Relaxed structures: RbNaPtAs2

In RbNaPtAs2, one As atom in 16 was replaced by Si or Se. All runs used one cell of 40 atoms, in which the atoms and the lattice relaxed.

RbNaPtAs2 (Cmcm), relaxed in r2SCAN (our DFT code):
{"group": "Cmcm", "cell": {"a": 6.629, "b": 12.62, "c": 6.193}, "sites": [["As", "8g", 0.1825, 0.1234, 0.25], ["Na", "4c", 0, 0.2, 0.75], ["Pt", "4a", 0, 0, 0], ["Rb", "4c", 0, 0.4004, 0.25]]}

RbNaPtAs2 (Cmcm), relaxed in PBEsol (our DFT code):
{"group": "Cmcm", "cell": {"a": 6.543, "b": 12.619, "c": 6.116}, "sites": [["As", "8g", 0.186, 0.1234, 0.25], ["Na", "4c", 0, 0.2002, 0.75], ["Pt", "4a", 0, 0, 0], ["Rb", "4c", 0, 0.3999, 0.25]]}

RbNaPtAs2 (Cmcm), relaxed in N12 (VASP):
{"group": "Cmcm", "cell": {"a": 6.603, "b": 12.558, "c": 6.199}, "sites": [["As", "8g", 0.1817, 0.1228, 0.25], ["Na", "4c", 0, 0.2007, 0.75], ["Pt", "4a", 0, 0, 0], ["Rb", "4c", 0, 0.4, 0.25]]}

RbNaPtAs2 (Cmcm), relaxed in r2SCAN+rVV10 (our DFT code):
{"group": "Cmcm", "cell": {"a": 6.55, "b": 12.616, "c": 6.088}, "sites": [["As", "8g", 0.1847, 0.1252, 0.25], ["Na", "4c", 0, 0.1998, 0.75], ["Pt", "4a", 0, 0, 0], ["Rb", "4c", 0, 0.4008, 0.25]]}

RbNaPtAs2 (Cmcm), relaxed in HSE06 (our DFT code):
{"group": "Cmcm", "cell": {"a": 6.672, "b": 12.605, "c": 6.243}, "sites": [["As", "8g", 0.1809, 0.1218, 0.25], ["Na", "4c", 0, 0.2014, 0.75], ["Pt", "4a", 0, 0, 0], ["Rb", "4c", 0, 0.3991, 0.25]]}

Si substituting for As in RbNaPtAs2 (Cmcm), 1 in 16, relaxed in r2SCAN (our DFT code):
40
Lattice="-6.6826 -0.0149 -5.898 6.6826 0.0149 -5.898 -0.0291 -12.8986 5.898" pbc="T T T"
Na -0.018 -2.552 -10.322
Rb -0.023 -5.169 -7.367
As 1.212 -1.623 -7.39
As -1.233 -1.672 -7.322
Pt 3.309 -6.441 -5.894
Si 1.148 -11.327 -4.424
As -1.243 -11.242 -4.424
Na -3.347 -9.07 -4.424
Na 3.265 -9.082 -4.424
Rb -0.023 -7.726 -4.424
As -4.581 -4.826 -4.424
As -2.157 -4.85 -4.424
As 2.104 -4.801 -4.424
As 4.528 -4.807 -4.424
Na -0.051 -2.577 -4.424
Rb -3.324 -1.261 -4.424
Rb 3.369 -1.22 -4.424
Pt 0.072 -12.872 -2.956
Pt 3.309 -6.441 -2.953
Pt -3.379 -6.464 -2.947
Rb -3.335 -11.649 -1.482
Rb 3.347 -11.634 -1.467
Na -0.012 -10.309 -1.524
As -4.584 -8.092 -1.467
As -2.159 -8.084 -1.47
As 2.099 -8.077 -1.482
As 4.523 -8.069 -1.479
Rb -0.023 -5.169 -1.48
Na -3.346 -3.863 -1.486
Na 3.336 -3.848 -1.463
As -1.233 -1.672 -1.525
As 1.212 -1.623 -1.457
Pt -6.611 -12.887 0.007
Pt -0.004 -12.885 -0.011
Pt 3.304 -6.449 -0.002
As -1.231 -11.259 1.474
As 1.192 -11.256 1.475
Rb -0.035 -7.726 1.475
Pt -0.004 -12.885 2.96
Na -0.012 -10.309 4.473

Si substituting for As in RbNaPtAs2 (Cmcm), 1 in 16, relaxed in PBEsol (our DFT code):
40
Lattice="-6.648 -0.014 -5.7577 6.648 0.014 -5.7577 -0.0271 -12.917 5.7577" pbc="T T T"
Na -0.022 -2.585 -10.076
Rb -0.017 -5.173 -7.192
As -1.25 -1.666 -7.152
As 1.212 -1.644 -7.208
Pt 3.299 -6.453 -5.755
As -1.259 -11.271 -4.318
Si 1.154 -11.331 -4.318
Na -3.317 -9.084 -4.318
Na 3.245 -9.098 -4.318
Rb -0.016 -7.742 -4.318
As -2.104 -4.854 -4.318
As -4.583 -4.83 -4.318
As 2.068 -4.813 -4.318
As 4.544 -4.822 -4.318
Na -0.046 -2.608 -4.318
Rb -3.314 -1.267 -4.318
Rb 3.346 -1.231 -4.318
Pt 0.064 -12.896 -2.881
Pt -3.354 -6.471 -2.878
Pt 3.299 -6.453 -2.881
Na -0.017 -10.299 -1.486
As -1.25 -1.666 -1.484
Rb -3.326 -11.652 -1.44
Rb 3.322 -11.638 -1.438
As -4.585 -8.1 -1.435
As -2.106 -8.093 -1.438
As 2.063 -8.086 -1.444
As 4.542 -8.079 -1.441
Rb -0.017 -5.173 -1.445
Na -3.328 -3.864 -1.449
Na 3.32 -3.85 -1.429
As 1.212 -1.644 -1.429
Pt -6.584 -12.91 0.002
Pt 0 -12.904 -0.007
Pt 3.294 -6.457 0
As -1.241 -11.262 1.439
As 1.199 -11.26 1.439
Rb -0.027 -7.742 1.439
Pt 0 -12.904 2.885
Na -0.017 -10.299 4.365

Si substituting for As in RbNaPtAs2 (Cmcm), 1 in 16, relaxed in N12 (VASP):
40
Lattice="-6.6431 -0.0156 -5.9164 6.6431 0.0156 -5.9164 -0.0303 -12.8337 5.9164" pbc="T T T"
Na -0.015 -2.547 -10.354
Rb -0.021 -5.136 -7.388
As 1.202 -1.609 -7.41
As -1.22 -1.649 -7.347
Pt 3.293 -6.411 -5.912
Si 1.131 -11.27 -4.437
As -1.24 -11.201 -4.437
Na 3.216 -9.059 -4.437
Na -3.33 -9.025 -4.437
Rb -0.021 -7.701 -4.437
As -4.55 -4.81 -4.437
As -2.146 -4.826 -4.437
As 2.097 -4.788 -4.437
As 4.501 -4.792 -4.437
Na -0.049 -2.563 -4.437
Rb -3.316 -1.242 -4.437
Rb 3.348 -1.213 -4.437
Pt 0.058 -12.815 -2.964
Pt -3.357 -6.43 -2.957
Pt 3.293 -6.411 -2.962
Na -0.002 -10.258 -1.556
Rb -3.322 -11.581 -1.471
Rb 3.321 -11.565 -1.488
As -4.551 -8.042 -1.474
As -2.148 -8.037 -1.477
As 2.092 -8.026 -1.484
As 4.495 -8.022 -1.481
Rb -0.021 -5.136 -1.487
Na -3.326 -3.84 -1.49
Na 3.317 -3.824 -1.468
As -1.22 -1.649 -1.528
As 1.202 -1.609 -1.464
Pt -6.585 -12.831 0.006
Pt -0.002 -12.818 -0.008
Pt 3.286 -6.414 -0.002
As -1.216 -11.206 1.479
As 1.186 -11.203 1.479
Rb -0.046 -7.704 1.479
Pt -0.002 -12.818 2.967
Na -0.002 -10.258 4.514

Si substituting for As in RbNaPtAs2 (Cmcm), 1 in 16, relaxed in r2SCAN+rVV10 (our DFT code):
40
Lattice="-6.6104 -0.0144 -5.8404 6.6104 0.0144 -5.8404 -0.028 -12.8336 5.8404" pbc="T T T"
Na -0.021 -2.54 -10.221
Rb -0.022 -5.151 -7.294
As -1.232 -1.68 -7.252
As 1.212 -1.631 -7.316
Pt 3.276 -6.409 -5.836
Si 1.149 -11.256 -4.38
As -1.24 -11.17 -4.38
Na -3.312 -9.022 -4.38
Na 3.235 -9.032 -4.38
Rb -0.022 -7.679 -4.38
As -4.542 -4.782 -4.38
As -2.119 -4.807 -4.38
As 2.07 -4.76 -4.38
As 4.494 -4.765 -4.38
Na -0.046 -2.567 -4.38
Rb -3.287 -1.251 -4.38
Rb 3.332 -1.208 -4.38
Pt 0.067 -12.808 -2.924
Pt -3.341 -6.431 -2.918
Pt 3.276 -6.409 -2.924
Rb -3.299 -11.596 -1.47
Rb 3.311 -11.581 -1.45
Na -0.013 -10.257 -1.501
As -4.546 -8.068 -1.453
As -2.122 -8.061 -1.456
As 2.064 -8.054 -1.467
As 4.488 -8.046 -1.465
Rb -0.022 -5.151 -1.466
Na -3.312 -3.844 -1.469
Na 3.298 -3.829 -1.452
As -1.232 -1.68 -1.508
As 1.212 -1.631 -1.445
Pt -6.543 -12.822 0.004
Pt -0.007 -12.821 -0.009
Pt 3.27 -6.416 -0.002
As -1.231 -11.183 1.46
As 1.192 -11.182 1.46
Rb -0.032 -7.679 1.46
Pt -0.007 -12.821 2.929
Na -0.013 -10.257 4.421

Si substituting for As in RbNaPtAs2 (Cmcm), 1 in 16, relaxed in HSE06 (our DFT code):
40
Lattice="-6.7161 -0.0125 -5.9067 6.7161 0.0125 -5.9067 -0.0245 -12.9611 5.9067" pbc="T T T"
Na -0.016 -2.577 -10.337
Rb -0.02 -5.169 -7.377
As 1.211 -1.611 -7.406
As -1.225 -1.659 -7.333
Pt 3.331 -6.473 -5.904
Si 1.147 -11.395 -4.43
As -1.236 -11.309 -4.43
Na -3.361 -9.13 -4.43
Na 3.275 -9.15 -4.43
Rb -0.021 -7.789 -4.43
As -4.593 -4.87 -4.43
As -2.174 -4.888 -4.43
As 4.543 -4.852 -4.43
As 2.126 -4.85 -4.43
Na -0.049 -2.596 -4.43
Rb -3.343 -1.283 -4.43
Rb 3.392 -1.24 -4.43
Pt 0.057 -12.94 -2.966
Pt -3.391 -6.496 -2.953
Pt 3.331 -6.473 -2.956
Rb -3.348 -11.687 -1.479
Rb 3.368 -11.675 -1.474
Na -0.008 -10.351 -1.533
As -4.595 -8.108 -1.468
As -2.176 -8.103 -1.473
As 2.121 -8.096 -1.485
As 4.54 -8.09 -1.481
Rb -0.02 -5.169 -1.483
Na -3.361 -3.864 -1.49
Na 3.355 -3.852 -1.463
As -1.225 -1.659 -1.527
As 1.211 -1.611 -1.454
Pt -6.659 -12.952 0.013
Pt 0.005 -12.947 -0.014
Pt 3.325 -6.483 0
As -1.215 -11.334 1.477
As 1.197 -11.333 1.477
Rb -0.035 -7.787 1.477
Pt 0.005 -12.947 2.967
Na -0.008 -10.351 4.486

Se substituting for As in RbNaPtAs2 (Cmcm), 1 in 16, relaxed in r2SCAN (our DFT code) (doubtful: the result may have an error that comes from the set-up or the analysis):
40
Lattice="-6.7654 0.0223 -5.8813 6.7654 -0.0223 -5.8813 0.0429 -12.8358 5.8813" pbc="T T T"
Na 0.017 -2.512 -10.292
As 1.21 -1.62 -7.386
As -1.21 -1.519 -7.425
Rb 0.021 -5.15 -7.348
Pt -3.347 -6.399 -5.876
Pt 0.005 -12.727 -5.822
As -1.608 -11.447 -4.411
Se 1.66 -11.377 -4.411
Na 3.44 -9.053 -4.411
Na -3.304 -9.045 -4.411
Rb 0.041 -7.863 -4.411
As -4.559 -4.759 -4.411
As -2.122 -4.767 -4.411
As 2.17 -4.824 -4.411
As 4.611 -4.795 -4.411
Na 0.036 -2.534 -4.411
Rb 3.255 -1.371 -4.411
Rb -3.299 -1.26 -4.411
Pt 0.005 -12.727 -3
Pt -3.347 -6.399 -2.946
Pt 3.409 -6.433 -2.94
Na -0.004 -10.24 -1.603
Rb -3.374 -11.574 -1.479
Rb 3.391 -11.596 -1.461
As 4.624 -8.054 -1.467
As -4.565 -8.026 -1.482
As -2.141 -8.032 -1.473
As 2.2 -8.048 -1.458
Rb 0.021 -5.15 -1.474
Na -3.377 -3.808 -1.459
Na 3.389 -3.83 -1.481
As 1.21 -1.62 -1.436
As -1.21 -1.519 -1.397
Pt 0.057 -12.787 -0.03
Pt -3.356 -6.41 -0.001
As -1.154 -11.174 1.47
As 1.284 -11.195 1.47
Rb 0.048 -7.698 1.47
Pt 0.057 -12.787 2.97
Na -0.004 -10.24 4.544

Se substituting for As in RbNaPtAs2 (Cmcm), 1 in 16, relaxed in PBEsol (our DFT code) (doubtful: the result may have an error that comes from the set-up or the analysis):
40
Lattice="-6.7215 0.0184 -5.7391 6.7215 -0.0184 -5.7391 0.0351 -12.8672 5.7391" pbc="T T T"
Na 0.008 -2.553 -10.043
Rb 0.023 -5.159 -7.174
As 1.212 -1.629 -7.202
As -1.223 -1.542 -7.228
Pt 0.005 -12.769 -5.695
Pt -3.336 -6.416 -5.734
As -1.614 -11.498 -4.304
Se 1.632 -11.422 -4.304
Na -3.273 -9.067 -4.304
Na 3.397 -9.071 -4.304
Rb 0.033 -7.83 -4.304
As -4.572 -4.775 -4.304
As -2.083 -4.783 -4.304
As 2.124 -4.826 -4.304
As 4.617 -4.808 -4.304
Na 0.02 -2.568 -4.304
Rb 3.235 -1.387 -4.304
Rb -3.293 -1.272 -4.304
Pt 0.005 -12.769 -2.913
Pt -3.336 -6.416 -2.874
Pt 3.38 -6.443 -2.869
Na -0.005 -10.24 -1.576
Rb -3.353 -11.593 -1.44
Rb 3.368 -11.612 -1.429
As 2.15 -8.067 -1.425
As 4.63 -8.058 -1.432
As -4.571 -8.049 -1.444
As -2.091 -8.04 -1.438
Rb 0.023 -5.159 -1.435
Na -3.351 -3.815 -1.427
Na 3.37 -3.833 -1.443
As 1.212 -1.629 -1.407
As -1.223 -1.542 -1.381
Pt 0.054 -12.816 -0.022
Pt -3.342 -6.425 0
As -1.169 -11.187 1.435
As 1.293 -11.209 1.435
Rb 0.043 -7.727 1.435
Pt 0.054 -12.816 2.892
Na -0.005 -10.24 4.446

Se substituting for As in RbNaPtAs2 (Cmcm), 1 in 16, relaxed in N12 (VASP) (doubtful: this method may have relaxed the cell to another structure than the given one):
40
Lattice="-6.6311 0.0117 -6.1684 6.6311 -0.0117 -6.1684 0.023 -12.5511 6.1684" pbc="T T T"
Na 0.012 -2.496 -10.795
As -1.188 -1.467 -7.759
As 1.198 -1.526 -7.752
Rb 0.007 -5.029 -7.71
Pt -3.292 -6.26 -6.163
Pt -0.057 -12.475 -6.121
As -1.43 -11.13 -4.626
Se 1.486 -11.085 -4.626
Na -3.299 -8.807 -4.626
Na 3.384 -8.819 -4.626
Rb 0.031 -7.644 -4.626
As 2.112 -4.758 -4.626
As -4.486 -4.703 -4.626
As -2.078 -4.718 -4.626
As 4.521 -4.74 -4.626
Na 0.027 -2.506 -4.626
Rb 3.244 -1.355 -4.626
Rb -3.266 -1.266 -4.626
Pt -0.057 -12.475 -3.132
Pt -3.292 -6.26 -3.089
Pt 3.328 -6.289 -3.083
Rb 3.307 -11.292 -1.551
As -4.503 -7.807 -1.557
Na 3.31 -3.758 -1.55
Rb -3.324 -11.28 -1.533
Na -0.006 -10.013 -1.54
As -2.105 -7.818 -1.548
As 2.128 -7.819 -1.527
As 4.526 -7.83 -1.536
Rb 0.007 -5.029 -1.542
Na -3.321 -3.746 -1.534
As -1.188 -1.467 -1.493
As 1.198 -1.526 -1.501
Pt 0.039 -12.531 -0.013
Pt -3.303 -6.278 -0.002
As -1.158 -11.001 1.542
As 1.291 -11.035 1.542
Rb 0.038 -7.531 1.542
Pt 0.039 -12.531 3.097
Na -0.006 -10.013 4.624

Se substituting for As in RbNaPtAs2 (Cmcm), 1 in 16, relaxed in r2SCAN+rVV10 (our DFT code) (doubtful: the result may have an error that comes from the set-up or the analysis):
40
Lattice="-6.6833 0.0212 -5.8205 6.6833 -0.0212 -5.8205 0.0406 -12.7733 5.8205" pbc="T T T"
Na 0.016 -2.509 -10.186
Rb 0.022 -5.133 -7.27
As 1.211 -1.629 -7.307
As -1.209 -1.537 -7.337
Pt 0.001 -12.673 -5.766
Pt -3.31 -6.368 -5.815
As -1.606 -11.381 -4.365
Se 1.633 -11.301 -4.365
Na -3.265 -8.992 -4.365
Na 3.396 -9.003 -4.365
Rb 0.036 -7.804 -4.365
As 2.127 -4.782 -4.365
As 4.568 -4.756 -4.365
As -4.522 -4.719 -4.365
As -2.085 -4.727 -4.365
Na 0.031 -2.521 -4.365
Rb 3.22 -1.367 -4.365
Rb -3.266 -1.246 -4.365
Pt 0.001 -12.673 -2.964
Pt -3.31 -6.368 -2.916
Pt 3.364 -6.4 -2.91
Na 0 -10.187 -1.592
Rb -3.329 -11.526 -1.459
Rb 3.354 -11.547 -1.451
As -4.525 -8.007 -1.467
As -2.102 -8.008 -1.457
As 4.582 -8.029 -1.453
Rb 0.022 -5.133 -1.461
Na 3.352 -3.807 -1.464
As 2.159 -8.028 -1.443
Na -3.332 -3.785 -1.447
As 1.211 -1.629 -1.423
As -1.209 -1.537 -1.393
Pt 0.059 -12.721 -0.028
Pt -3.319 -6.379 -0.001
As -1.154 -11.099 1.455
As 1.287 -11.121 1.455
Rb 0.043 -7.653 1.455
Pt 0.059 -12.721 2.938
Na 0 -10.187 4.502

Se substituting for As in RbNaPtAs2 (Cmcm), 1 in 16, relaxed in HSE06 (our DFT code) (doubtful: this method may have relaxed the cell to another structure than the given one):
40
Lattice="-6.7105 0.0092 -6.2179 6.7105 -0.0092 -6.2179 0.0186 -12.5815 6.2179" pbc="T T T"
Na 0.005 -2.513 -10.881
Rb 0.007 -5.027 -7.77
As -1.189 -1.463 -7.832
As 1.21 -1.51 -7.817
Pt -0.052 -12.498 -6.166
Pt -3.336 -6.278 -6.215
As -1.459 -11.175 -4.663
Se 1.502 -11.135 -4.663
Na 3.417 -8.853 -4.663
Na -3.345 -8.842 -4.663
Rb 0.026 -7.689 -4.663
As 2.14 -4.781 -4.663
As 4.563 -4.761 -4.663
As -4.535 -4.73 -4.663
As -2.113 -4.747 -4.663
Na 0.02 -2.524 -4.663
Rb 3.268 -1.358 -4.663
Rb -3.303 -1.275 -4.663
Pt -0.052 -12.498 -3.161
Pt -3.336 -6.278 -3.112
Pt 3.363 -6.303 -3.108
Rb 3.349 -11.309 -1.566
Na -0.008 -10.025 -1.561
As -4.551 -7.818 -1.568
As -2.138 -7.824 -1.558
As 4.572 -7.833 -1.551
Rb 0.007 -5.027 -1.556
Na 3.349 -3.756 -1.564
Rb -3.362 -11.299 -1.543
As 2.159 -7.827 -1.541
Na -3.361 -3.747 -1.545
As -1.189 -1.463 -1.495
As 1.21 -1.51 -1.509
Pt 0.037 -12.563 -0.018
Pt -3.348 -6.294 -0.001
As 1.278 -11.066 1.554
As -1.166 -11.043 1.554
Rb 0.031 -7.558 1.554
Pt 0.037 -12.563 3.127
Na -0.008 -10.025 4.67
